Relaxed structures from a DFT study of these cases:
- a top Zr atom (originally bonded to 6 O) on bare monoclinic ZrO2(-111)
- a top Zr atom (originally bonded to 6 O) carrying 2 CH3COO (the surface has 2 H on its O atoms) on bare monoclinic ZrO2(-111)
- a top Zr atom (originally bonded to 6 O) carrying 3 CH3COO (the surface has 3 H on its O atoms) on bare monoclinic ZrO2(-111)

They can include metastable forms and reference structures, such as a clean host or a free molecule. Learned potentials proposed many of the starting structures, and made any amorphous part.

A slab (C6H12O78Zr36), relaxed in r2SCAN+rVV10 with the first 36 atoms held:
132
Lattice="11.9703 0 0 -4.9808 11.1149 0 0 0 27.5" pbc="T T F"
O 8.003 3.232 6
O 2.352 6.937 6
O -3.298 10.642 6
O 10.682 0.442 6.446
O 5.031 4.147 6.446
O -0.619 7.852 6.446
O 4.436 0.532 6.537
O -1.214 4.237 6.537
O 5.106 7.942 6.537
O 8.232 0.659 6.926
Zr 9.528 2.347 6.899
O 2.582 4.364 6.926
Zr 3.877 6.052 6.899
O -3.069 8.069 6.926
Zr -1.773 9.757 6.899
O 1.8 2.027 7.142
O 8.12 5.732 7.142
O 2.47 9.437 7.142
Zr 3.832 2.599 7.155
Zr -1.819 6.304 7.155
Zr 4.501 10.009 7.155
Zr 6.307 0.128 7.431
Zr 0.589 0.353 7.428
Zr 0.657 3.833 7.431
Zr 6.909 4.058 7.428
Zr 6.976 7.538 7.431
Zr 1.258 7.763 7.428
O 5.876 2.143 7.948
O 0.226 5.848 7.948
O 6.546 9.553 7.948
O -0.562 2.257 8.149
O 5.758 5.962 8.149
O 0.108 9.667 8.149
O 8.593 3.098 8.498
O 2.943 6.803 8.498
O -2.708 10.508 8.498
O 3.781 2.954 9.132
O -1.904 6.604 9.12
O 4.427 10.356 9.157
O 6.717 0.21 9.537
O 1.037 3.904 9.51
O 7.331 7.618 9.505
O 0.243 0.316 9.743
O 6.562 4.003 9.732
O 0.922 7.714 9.724
Zr 5.571 2.069 10.058
Zr -0.104 5.762 10.05
Zr 6.171 9.496 10.065
O 4.278 0.473 10.218
O -1.377 4.162 10.289
Zr 6.034 5.992 10.276
O 4.913 7.865 10.291
Zr 0.413 9.699 10.279
Zr -0.284 2.295 10.355
Zr 8.627 3.58 10.526
Zr 2.936 7.278 10.533
O -1.573 9.145 10.508
Zr -2.669 11 10.459
O 9.743 1.723 10.597
O 4.082 5.431 10.579
Zr 2.797 3.861 10.738
Zr -2.856 7.565 10.689
Zr 8.468 0.122 10.853
O 1.82 1.883 11.04
O 8.07 5.581 11.065
O 2.463 9.272 11.11
O 7.34 2.01 11.34
O 1.614 5.662 11.303
O -4.001 9.399 11.264
O 4.551 2.97 11.629
O -1.077 6.782 11.562
O 5.242 10.349 11.698
O 0.369 10.069 12.311
O -0.204 2.617 12.448
O 6.059 6.406 12.363
O -2.358 11.032 12.588
O 8.968 3.803 12.73
O 3.15 7.234 12.7
O 2.457 3.721 12.846
O -3.212 7.427 12.758
O 8.057 0.003 12.949
Zr 1.576 1.687 13.181
Zr 7.77 5.482 13.264
Zr -3.64 9.436 13.34
Zr 2.085 9.211 13.375
Zr 7.722 2.102 13.512
O -0.241 5.158 13.546
Zr 1.896 5.654 13.525
Zr -1.131 7.072 13.535
Zr 4.51 3.273 13.603
O 6.511 3.904 13.602
O 0.308 0.108 13.703
O 5.734 1.505 13.675
O 0.839 7.514 13.729
Zr 4.966 7.197 13.845
Zr 5.207 10.64 13.788
O 9.733 1.572 13.871
O 6.456 8.797 13.898
Zr -0.497 10.953 13.885
Zr -1.15 3.326 14.19
O 3.961 5.32 14.226
O -1.784 9.084 14.227
O 3.336 1.691 14.347
O 3.958 9.009 14.319
O -2.624 6.099 14.702
O 0.758 2.712 14.825
O 0.992 10.052 14.809
O 6.572 6.281 14.975
O 8.791 3.662 15.299
H -2.44 5.515 15.45
H 7.12 6.925 15.435
O 1.462 5.42 15.625
O 7.518 1.948 15.782
H 0.81 2.472 15.753
O 5.431 10.977 15.912
O -0.619 4.691 16.095
C 8.159 2.952 16.164
O 10.733 2.056 16.313
C 0.391 5.404 16.32
C 10.512 0.876 16.672
H 0.337 7.379 17.08
C 0.357 6.36 17.481
C 8.151 3.404 17.583
H 7.52 4.296 17.643
H 9.164 3.686 17.869
C 10.333 0.596 18.144
H -0.513 6.193 18.111
H 1.277 6.272 18.059
H 7.751 2.637 18.24
H 9.301 0.279 18.308
H 5.99 10.878 18.439
H 10.551 1.474 18.746

A slab (C6H12O78Zr36), relaxed in r2SCAN+rVV10 with the first 36 atoms held:
132
Lattice="11.9703 0 0 -4.9808 11.1149 0 0 0 27.5" pbc="T T F"
O 8.003 3.232 6
O 2.352 6.937 6
O -3.298 10.642 6
O 10.682 0.442 6.446
O 5.031 4.147 6.446
O -0.619 7.852 6.446
O 4.436 0.532 6.537
O -1.214 4.237 6.537
O 5.106 7.942 6.537
O 8.232 0.659 6.926
Zr 9.528 2.347 6.899
O 2.582 4.364 6.926
Zr 3.877 6.052 6.899
O -3.069 8.069 6.926
Zr -1.773 9.757 6.899
O 1.8 2.027 7.142
O 8.12 5.732 7.142
O 2.47 9.437 7.142
Zr 3.832 2.599 7.155
Zr -1.819 6.304 7.155
Zr 4.501 10.009 7.155
Zr 6.307 0.128 7.431
Zr 0.589 0.353 7.428
Zr 0.657 3.833 7.431
Zr 6.909 4.058 7.428
Zr 6.976 7.538 7.431
Zr 1.258 7.763 7.428
O 5.876 2.143 7.948
O 0.226 5.848 7.948
O 6.546 9.553 7.948
O -0.562 2.257 8.149
O 5.758 5.962 8.149
O 0.108 9.667 8.149
O 8.593 3.098 8.498
O 2.943 6.803 8.498
O -2.708 10.508 8.498
O 3.782 2.965 9.127
O -1.894 6.63 9.127
O 4.433 10.365 9.154
O 6.714 0.205 9.528
O 1.036 3.904 9.512
O 7.345 7.627 9.504
O 6.562 4.005 9.733
O 0.919 7.72 9.724
O 0.247 0.309 9.755
Zr 5.563 2.065 10.05
Zr -0.094 5.766 10.053
Zr 6.178 9.496 10.071
O 4.268 0.468 10.19
O 4.905 7.876 10.238
O -1.381 4.172 10.279
Zr 6.03 6.004 10.262
Zr 0.413 9.705 10.283
Zr -0.28 2.3 10.358
Zr 8.628 3.574 10.508
Zr 2.94 7.288 10.529
O -1.565 9.141 10.536
Zr -2.668 10.994 10.472
O 9.742 1.729 10.585
O 4.098 5.43 10.6
Zr 2.8 3.861 10.736
Zr -2.849 7.561 10.714
Zr 8.474 0.118 10.839
O 1.825 1.88 11.048
O 8.078 5.592 11.041
O 2.459 9.277 11.11
O 7.33 1.997 11.311
O 1.639 5.68 11.277
O -3.995 9.373 11.294
O 4.532 2.918 11.625
O -1.081 6.758 11.59
O 5.239 10.359 11.697
O 6.078 6.526 12.316
O 0.398 10.156 12.311
O -0.192 2.668 12.425
O -2.359 11.022 12.605
O 8.949 3.787 12.714
O 3.187 7.269 12.708
O 2.478 3.746 12.843
O -3.174 7.392 12.835
O 8.058 0.015 12.946
Zr 1.567 1.708 13.196
Zr 7.749 5.487 13.187
O 6.48 3.93 13.431
Zr 2.098 9.232 13.384
Zr -3.627 9.435 13.372
Zr 7.707 2.096 13.451
O -0.117 5.167 13.501
Zr 1.959 5.686 13.518
Zr 4.506 3.29 13.593
Zr -1.114 6.995 13.566
O 0.32 0.129 13.72
O 0.824 7.548 13.662
O 5.746 1.533 13.815
O 9.745 1.637 13.77
Zr 5.013 7.25 13.843
Zr 5.216 10.699 13.793
O 6.444 8.867 13.873
Zr -0.502 10.952 13.9
Zr -1.178 3.436 14.135
O 4.038 5.327 14.205
O 3.322 1.696 14.344
O -1.765 9.051 14.252
O 3.968 9.055 14.339
O 9.486 5.481 14.587
O 0.727 2.764 14.802
O 0.996 10.053 14.825
O 6.683 6.374 14.865
O 7.899 2.728 15.461
H 9.195 5.429 15.518
O 1.634 5.563 15.6
H 0.807 2.609 15.745
H 6.78 5.841 15.674
O 10.282 0.176 15.893
O 10.504 2.41 16.125
O -0.438 4.888 16.147
C 7.316 3.464 16.342
C 0.576 5.577 16.341
C 10.166 1.269 16.533
O 7.701 4.605 16.627
H 5.928 1.848 16.727
H 5.231 3.493 16.752
C 6.1 2.881 17.019
H 0.63 7.562 17.081
C 0.622 6.547 17.491
H 8.551 0.785 17.809
C 9.569 1.169 17.91
H 1.553 6.425 18.044
H 6.206 2.966 18.101
H -0.236 6.42 18.146
H 9.557 2.138 18.403
H 10.125 0.442 18.502

A slab (C6H12O78Zr36), relaxed in r2SCAN+rVV10 with the first 36 atoms held:
132
Lattice="11.9703 0 0 -4.9808 11.1149 0 0 0 27.5" pbc="T T F"
O 8.003 3.232 6
O 2.352 6.937 6
O -3.298 10.642 6
O 10.682 0.442 6.446
O 5.031 4.147 6.446
O -0.619 7.852 6.446
O 4.436 0.532 6.537
O -1.214 4.237 6.537
O 5.106 7.942 6.537
O 8.232 0.659 6.926
Zr 9.528 2.347 6.899
O 2.582 4.364 6.926
Zr 3.877 6.052 6.899
O -3.069 8.069 6.926
Zr -1.773 9.757 6.899
O 1.8 2.027 7.142
O 8.12 5.732 7.142
O 2.47 9.437 7.142
Zr 3.832 2.599 7.155
Zr -1.819 6.304 7.155
Zr 4.501 10.009 7.155
Zr 6.307 0.128 7.431
Zr 0.589 0.353 7.428
Zr 0.657 3.833 7.431
Zr 6.909 4.058 7.428
Zr 6.976 7.538 7.431
Zr 1.258 7.763 7.428
O 5.876 2.143 7.948
O 0.226 5.848 7.948
O 6.546 9.553 7.948
O -0.562 2.257 8.149
O 5.758 5.962 8.149
O 0.108 9.667 8.149
O 8.593 3.098 8.498
O 2.943 6.803 8.498
O -2.708 10.508 8.498
O 3.787 2.961 9.124
O -1.891 6.646 9.14
O 4.437 10.369 9.149
O 6.713 0.211 9.52
O 1.032 3.914 9.521
O 7.361 7.628 9.511
O 6.56 4.007 9.738
O 0.916 7.721 9.73
O 0.246 0.308 9.761
Zr 5.569 2.058 10.049
Zr -0.133 5.784 10.075
Zr 6.197 9.496 10.067
O 4.258 0.471 10.171
O 4.912 7.881 10.202
O -1.392 4.165 10.258
Zr 6.034 6.013 10.258
Zr 0.409 9.711 10.281
Zr -0.286 2.312 10.367
Zr 8.621 3.573 10.511
Zr 2.957 7.318 10.502
Zr -2.67 10.996 10.476
O 9.741 1.731 10.592
O 4.095 5.429 10.594
O -1.555 9.139 10.569
Zr 2.81 3.846 10.709
Zr 8.477 0.119 10.825
Zr -2.813 7.543 10.774
O 1.805 1.886 11.046
O 8.072 5.602 11.048
O 2.452 9.296 11.092
O 7.317 1.987 11.31
O 1.647 5.687 11.271
O -3.988 9.365 11.31
O 4.53 2.898 11.632
O -1.099 6.675 11.665
O 5.236 10.349 11.686
O 6.055 6.529 12.317
O 0.406 10.221 12.297
O -0.205 2.712 12.45
O 3.234 7.297 12.634
O -2.38 11.055 12.602
O 8.91 3.755 12.674
O 2.48 3.748 12.812
O 8.069 0.033 12.938
O -3.168 7.403 12.912
Zr 1.539 1.735 13.202
Zr 7.743 5.483 13.17
Zr 1.945 5.724 13.341
Zr 7.707 2.107 13.445
O 6.443 3.95 13.434
Zr 2.089 9.259 13.366
Zr -3.636 9.459 13.376
Zr 4.488 3.298 13.596
O 0.869 7.562 13.584
O 0.304 0.15 13.731
O -0.015 5.18 13.693
O 9.744 1.639 13.808
Zr -1.115 7.043 13.782
Zr 4.998 7.273 13.843
Zr 5.202 10.699 13.782
O 5.75 1.571 13.87
O 6.427 8.875 13.868
Zr -0.512 10.973 13.895
Zr -1.199 3.435 14.222
O -1.76 9.129 14.244
O 3.314 1.718 14.337
O 3.861 5.385 14.283
O 3.946 9.049 14.327
O 9.429 5.372 14.532
O 0.74 2.799 14.848
O 0.995 10.071 14.804
O 6.642 6.352 14.86
O 8.025 2.872 15.423
H 9.113 5.332 15.465
H 6.803 5.915 15.711
H 0.749 2.541 15.773
O 10.238 0.02 15.896
O -0.745 6.84 15.876
O 10.552 2.23 16.177
C 7.463 3.575 16.343
O -0.662 4.627 16.266
C 10.168 1.103 16.562
C -0.53 5.815 16.616
H 6.059 1.966 16.69
O 7.87 4.701 16.672
H 5.385 3.618 16.782
C 6.25 2.986 17.016
H 8.526 0.661 17.822
C 9.561 0.993 17.935
C -0.093 6.122 18.023
H 0.775 6.783 17.999
H 6.374 3.03 18.098
H 10.078 0.223 18.509
H 9.594 1.947 18.455
H -0.892 6.669 18.525
H 0.132 5.211 18.57

A slab (C6H12O78Zr36), relaxed in r2SCAN+rVV10 with the first 36 atoms held:
132
Lattice="11.9703 0 0 -4.9808 11.1149 0 0 0 27.5" pbc="T T F"
O 8.003 3.232 6
O 2.352 6.937 6
O -3.298 10.642 6
O 10.682 0.442 6.446
O 5.031 4.147 6.446
O -0.619 7.852 6.446
O 4.436 0.532 6.537
O -1.214 4.237 6.537
O 5.106 7.942 6.537
O 8.232 0.659 6.926
Zr 9.528 2.347 6.899
O 2.582 4.364 6.926
Zr 3.877 6.052 6.899
O -3.069 8.069 6.926
Zr -1.773 9.757 6.899
O 1.8 2.027 7.142
O 8.12 5.732 7.142
O 2.47 9.437 7.142
Zr 3.832 2.599 7.155
Zr -1.819 6.304 7.155
Zr 4.501 10.009 7.155
Zr 6.307 0.128 7.431
Zr 0.589 0.353 7.428
Zr 0.657 3.833 7.431
Zr 6.909 4.058 7.428
Zr 6.976 7.538 7.431
Zr 1.258 7.763 7.428
O 5.876 2.143 7.948
O 0.226 5.848 7.948
O 6.546 9.553 7.948
O -0.562 2.257 8.149
O 5.758 5.962 8.149
O 0.108 9.667 8.149
O 8.593 3.098 8.498
O 2.943 6.803 8.498
O -2.708 10.508 8.498
O 3.777 2.95 9.124
O -1.89 6.644 9.145
O 4.435 10.351 9.147
O 6.698 0.191 9.514
O 1.031 3.926 9.524
O 7.371 7.622 9.516
O 6.568 4.016 9.743
O 0.921 7.725 9.722
O 0.241 0.307 9.76
Zr 6.218 9.483 10.044
Zr 5.566 2.06 10.05
Zr -0.135 5.785 10.078
O 4.264 0.47 10.234
O 4.929 7.882 10.218
O -1.398 4.167 10.267
Zr 6.054 6.007 10.284
Zr 0.385 9.698 10.288
Zr -0.288 2.326 10.38
Zr 8.611 3.562 10.529
Zr 2.97 7.3 10.478
Zr -2.692 11.008 10.48
O 9.735 1.709 10.575
O 4.1 5.443 10.581
O -1.575 9.147 10.556
Zr 2.807 3.854 10.716
Zr 8.446 0.147 10.786
Zr -2.812 7.538 10.794
O 1.798 1.898 11.052
O 8.105 5.588 11.093
O 2.448 9.284 11.094
O 7.297 1.959 11.293
O 1.662 5.708 11.282
O -3.999 9.383 11.314
O 4.561 2.965 11.61
O -1.067 6.705 11.664
O 5.236 10.342 11.673
O 6.077 6.493 12.338
O -0.252 2.709 12.43
O 0.378 10.087 12.35
O 3.274 7.349 12.632
O -2.399 11.063 12.609
O 8.84 3.627 12.651
O 2.503 3.759 12.81
O 8.059 0.009 12.886
O -3.186 7.447 12.91
Zr 1.454 1.797 13.241
Zr 7.842 5.431 13.247
Zr 2.166 9.176 13.259
Zr 1.975 5.731 13.37
Zr -3.624 9.454 13.397
Zr 7.712 2.059 13.512
Zr 4.504 3.272 13.581
O 6.465 3.901 13.628
Zr 5.211 10.693 13.638
O 5.688 1.488 13.687
O 0.939 7.586 13.684
O 0.277 0.137 13.763
O 0.09 5.185 13.759
Zr -1.124 6.989 13.792
Zr 5.041 7.255 13.844
Zr -0.619 10.996 13.831
O 9.768 1.552 13.898
O 6.44 8.853 13.912
O -2.359 5.418 14.223
O 3.303 1.713 14.32
Zr -1.245 3.493 14.339
O 3.902 5.41 14.285
O 3.959 9.113 14.35
O -1.758 9.175 14.282
O 0.707 2.844 14.826
O 6.645 6.304 14.938
O 1.053 10.132 14.902
O 8.47 3.327 15.348
H 1.569 10.768 15.42
H 6.411 5.552 15.491
O 7.56 1.377 15.709
H 0.814 2.539 15.83
O -0.786 6.808 15.912
O 10.592 2.008 16.244
C 8.064 2.436 16.175
O -0.923 4.593 16.294
C -0.81 5.784 16.667
C -0.532 1.671 17.127
O 0.684 1.984 17.118
C 8.067 2.733 17.633
H 7.157 3.293 17.866
H 8.928 3.353 17.874
H 10.071 0.235 17.981
C -0.695 6.053 18.143
H 8.063 1.814 18.214
C 10.934 0.83 18.279
H 0.137 6.732 18.328
H -1.601 6.565 18.475
H 11.73 0.193 18.659
H -0.566 5.129 18.699
H 10.624 1.496 19.087

A slab (C6H12O78Zr36), relaxed in r2SCAN+rVV10 with the first 36 atoms held:
132
Lattice="11.9703 0 0 -4.9808 11.1149 0 0 0 27.5" pbc="T T F"
O 8.003 3.232 6
O 2.352 6.937 6
O -3.298 10.642 6
O 10.682 0.442 6.446
O 5.031 4.147 6.446
O -0.619 7.852 6.446
O 4.436 0.532 6.537
O -1.214 4.237 6.537
O 5.106 7.942 6.537
O 8.232 0.659 6.926
Zr 9.528 2.347 6.899
O 2.582 4.364 6.926
Zr 3.877 6.052 6.899
O -3.069 8.069 6.926
Zr -1.773 9.757 6.899
O 1.8 2.027 7.142
O 8.12 5.732 7.142
O 2.47 9.437 7.142
Zr 3.832 2.599 7.155
Zr -1.819 6.304 7.155
Zr 4.501 10.009 7.155
Zr 6.307 0.128 7.431
Zr 0.589 0.353 7.428
Zr 0.657 3.833 7.431
Zr 6.909 4.058 7.428
Zr 6.976 7.538 7.431
Zr 1.258 7.763 7.428
O 5.876 2.143 7.948
O 0.226 5.848 7.948
O 6.546 9.553 7.948
O -0.562 2.257 8.149
O 5.758 5.962 8.149
O 0.108 9.667 8.149
O 8.593 3.098 8.498
O 2.943 6.803 8.498
O -2.708 10.508 8.498
O 3.765 2.956 9.127
O -1.888 6.639 9.137
O 4.432 10.359 9.145
O 6.701 0.193 9.514
O 1.033 3.911 9.525
O 7.367 7.621 9.517
O 0.248 0.316 9.734
O 6.566 4.018 9.741
O 0.921 7.727 9.734
Zr 5.56 2.07 10.044
Zr 6.202 9.483 10.04
Zr -0.105 5.777 10.089
O 4.265 0.465 10.213
O 4.924 7.885 10.228
Zr -0.29 2.314 10.34
O -1.392 4.163 10.283
Zr 6.042 6.022 10.312
Zr 0.399 9.702 10.289
Zr 8.6 3.554 10.514
Zr 2.953 7.277 10.503
Zr -2.681 10.999 10.459
O 9.734 1.716 10.564
O 4.103 5.435 10.568
O -1.563 9.147 10.57
Zr 8.44 0.159 10.788
Zr 2.795 3.884 10.752
Zr -2.823 7.544 10.759
O 1.792 1.881 11.059
O 8.098 5.57 11.101
O 2.468 9.288 11.11
O 7.299 1.976 11.299
O 1.672 5.698 11.3
O -4 9.409 11.296
O 4.538 2.939 11.603
O -1.097 6.693 11.632
O 5.266 10.395 11.654
O 0.433 10.156 12.336
O -0.251 2.667 12.429
O 6.081 6.52 12.36
O 3.285 7.335 12.637
O -2.365 11.064 12.598
O 8.923 3.592 12.669
O 2.448 3.722 12.847
O 8.109 0.063 12.892
O -3.19 7.478 12.859
Zr 1.515 1.762 13.173
Zr 7.762 5.46 13.226
Zr 2.194 9.153 13.271
Zr -3.634 9.442 13.381
O 0.885 7.587 13.523
Zr 7.731 2.035 13.594
Zr 4.533 3.242 13.563
O 6.546 3.835 13.59
O 0.053 5.163 13.643
Zr 2.053 5.739 13.597
Zr 5.254 10.731 13.622
Zr -1.124 7.027 13.697
O 0.325 0.161 13.759
O 5.73 1.431 13.757
Zr -0.598 10.979 13.823
Zr 4.956 7.264 13.941
O 6.462 8.871 13.946
Zr -1.336 3.662 14.01
O 4.198 5.195 13.997
O 9.837 1.566 14.148
O -2.402 5.488 14.152
O -1.752 9.153 14.281
O 4.014 9.212 14.265
O 3.275 1.69 14.354
O 0.976 9.987 14.922
O 0.644 2.758 14.966
O 6.642 6.305 14.959
O 2.994 7.007 15.187
O 8.565 3.411 15.384
H 6.409 5.524 15.473
H 0.742 9.252 15.502
O 1.951 4.482 15.554
O 7.564 1.518 15.813
C 1.368 3.416 15.817
O -0.713 6.7 15.848
H 3.071 6.4 15.931
O -0.977 4.476 16.138
C 8.211 2.513 16.222
C -0.774 5.65 16.553
H 2.168 1.912 17.037
C 1.526 2.788 17.163
H 0.556 2.441 17.518
C 8.575 2.677 17.661
H 9.656 2.818 17.726
H 1.981 3.475 17.87
H 8.119 3.591 18.047
C -0.548 5.838 18.032
H 8.254 1.819 18.246
H 0.485 6.159 18.184
H -1.19 6.638 18.402
H -0.729 4.919 18.583

A slab (C6H12O78Zr36), relaxed in r2SCAN+rVV10 with the first 36 atoms held:
132
Lattice="11.9703 0 0 -4.9808 11.1149 0 0 0 27.5" pbc="T T F"
O 8.003 3.232 6
O 2.352 6.937 6
O -3.298 10.642 6
O 10.682 0.442 6.446
O 5.031 4.147 6.446
O -0.619 7.852 6.446
O 4.436 0.532 6.537
O -1.214 4.237 6.537
O 5.106 7.942 6.537
O 8.232 0.659 6.926
Zr 9.528 2.347 6.899
O 2.582 4.364 6.926
Zr 3.877 6.052 6.899
O -3.069 8.069 6.926
Zr -1.773 9.757 6.899
O 1.8 2.027 7.142
O 8.12 5.732 7.142
O 2.47 9.437 7.142
Zr 3.832 2.599 7.155
Zr -1.819 6.304 7.155
Zr 4.501 10.009 7.155
Zr 6.307 0.128 7.431
Zr 0.589 0.353 7.428
Zr 0.657 3.833 7.431
Zr 6.909 4.058 7.428
Zr 6.976 7.538 7.431
Zr 1.258 7.763 7.428
O 5.876 2.143 7.948
O 0.226 5.848 7.948
O 6.546 9.553 7.948
O -0.562 2.257 8.149
O 5.758 5.962 8.149
O 0.108 9.667 8.149
O 8.593 3.098 8.498
O 2.943 6.803 8.498
O -2.708 10.508 8.498
O 3.761 2.973 9.126
O -1.893 6.62 9.142
O 4.446 10.372 9.142
O 6.699 0.188 9.51
O 1.041 3.915 9.533
O 7.36 7.617 9.51
O 0.261 0.328 9.749
O 6.563 4.016 9.73
O 0.921 7.71 9.741
Zr 6.205 9.486 10.04
Zr 5.546 2.071 10.061
Zr -0.112 5.773 10.088
O 4.265 0.456 10.205
O 4.915 7.896 10.214
O -1.391 4.165 10.3
Zr 6.043 6.007 10.275
Zr 0.401 9.694 10.28
Zr -0.277 2.32 10.35
Zr 8.6 3.548 10.504
Zr 2.953 7.302 10.522
O -1.584 9.143 10.534
Zr -2.671 11.004 10.468
O 9.749 1.711 10.576
O 4.105 5.449 10.596
Zr 8.438 0.142 10.775
Zr 2.843 3.862 10.782
Zr -2.825 7.545 10.759
O 1.809 1.908 11.105
O 8.087 5.564 11.094
O 2.463 9.305 11.094
O 7.311 1.966 11.273
O 1.654 5.674 11.335
O -4.011 9.397 11.286
O 4.519 2.906 11.6
O -1.088 6.733 11.646
O 5.263 10.367 11.681
O 6.074 6.564 12.315
O 0.361 10.048 12.32
O -0.236 2.657 12.445
O -2.403 11.039 12.592
O 8.918 3.579 12.651
O 3.253 7.328 12.657
O 8.122 0.079 12.886
O -3.232 7.478 12.857
O 2.611 3.786 12.979
Zr 1.526 1.734 13.209
Zr 7.731 5.442 13.217
O 6.466 3.85 13.369
Zr 2.09 9.232 13.363
Zr -3.627 9.467 13.357
Zr 7.706 2.044 13.537
Zr 1.893 5.749 13.511
O 5.707 1.404 13.621
O -0.033 5.142 13.571
Zr 5.218 10.764 13.643
Zr 4.574 3.061 13.7
Zr -1.187 7.025 13.724
O 0.881 7.539 13.698
O 0.302 0.187 13.764
Zr 5.043 7.423 13.813
Zr -0.548 10.851 13.918
Zr -1.379 3.632 13.995
O 6.461 8.943 13.976
O -2.444 5.48 14.132
O 9.795 1.592 14.189
O -1.8 9.104 14.287
O 3.983 9.213 14.32
O 3.271 1.56 14.408
O 3.724 6.02 14.694
O 1.009 10.046 14.807
O 6.52 6.239 14.878
O 0.644 2.775 14.957
O 8.345 3.493 15.278
H 3.99 5.322 15.34
H 6.184 5.478 15.383
O 1.76 4.623 15.547
O 4.825 3.879 15.625
O 7.401 1.582 15.744
C 1.301 3.502 15.81
O -0.83 6.602 15.863
C 7.903 2.66 16.144
O -1.109 4.378 16.108
H 4.499 3.399 16.389
C -0.95 5.553 16.554
H 2.211 2.047 17.015
C 1.525 2.888 17.153
H 0.586 2.485 17.529
C 8.006 3.001 17.592
H 9.064 3.113 17.839
H 1.949 3.608 17.85
H 7.532 3.968 17.766
C -0.863 5.727 18.046
H 7.55 2.231 18.209
H 0.104 6.169 18.289
H -1.627 6.435 18.369
H -0.983 4.781 18.568
